Relaxed structures from a DFT study of gaseous La(CF3)2; name: bis(trifluoromethyl)lanthanum

They can include metastable forms and fragments. An ion may have rearranged or come apart. Learned potentials proposed many of the starting structures.

The neutral form of La(CF3)2 (2 C, 6 F and 1 La atoms, doublet), relaxed in ωB97X-D3(BJ):
9
pbc="F F F"
La -0.659 -0.062 1.065
F -2.04 1.784 0.313
C -1.04 1.478 -0.957
F -0.492 2.675 -1.133
F -1.921 1.322 -1.937
F 0.651 -1.982 1.747
C 1.422 -1.42 0.4
F 2.658 -1.284 0.859
F 1.421 -2.511 -0.356

The cation of La(CF3)2 (2 C, 6 F and 1 La atoms, charge +1, singlet), relaxed in ωB97X-D3(BJ):
9
pbc="F F F"
La 0.402 -0.23 -0.263
F 2.049 1.044 -0.042
C -1.201 1.369 -2.079
F -0.712 1.821 -3.164
F -2.418 1.743 -1.993
F 0.788 -1.975 -1.356
C 0.337 -1.107 2.494
F 1.323 -1.714 3.022
F -0.568 -0.95 3.381

The anion of La(CF3)2 (2 C, 6 F and 1 La atoms, charge -1, triplet), relaxed in ωB97X-D3(BJ):
9
pbc="F F F"
La -0.483 -0.436 1.028
F -0.112 1.548 -0.812
C -1.529 1.207 -0.748
F -1.816 0.906 -2.054
F -2.117 2.426 -0.553
F -1.558 -2.321 1.221
C 2.006 -0.959 0.713
F 2.629 -2.098 1.159
F 2.979 -0.272 0.046

The neutral form of La(CF3) (1 C, 3 F and 1 La atoms, singlet), relaxed in ωB97X-D3(BJ):
5
pbc="F F F"
La 0.08 -0.938 2.038
F -0.553 -0.507 -1.364
C 0.196 -0.11 -0.33
F -0.781 0.762 0.471
F 1.058 0.792 -0.814

The cation of La(CF3) (1 C, 3 F and 1 La atoms, charge +1, doublet), relaxed in ωB97X-D3(BJ):
5
pbc="F F F"
La -1.673 -0.016 -0.246
F 1.369 0.295 -1.578
C 0.755 0.092 -0.419
F -2.118 -0.347 1.732
F 1.667 -0.024 0.512

The anion of La(CF3) (1 C, 3 F and 1 La atoms, charge -1, quartet), relaxed in ωB97X-D3(BJ):
5
pbc="F F F"
La 1.073 0.675 1.196
F -1.133 -1.074 -0.975
C -0.02 -0.271 -0.934
F -0.201 0.715 2.967
F 0.281 -0.045 -2.255
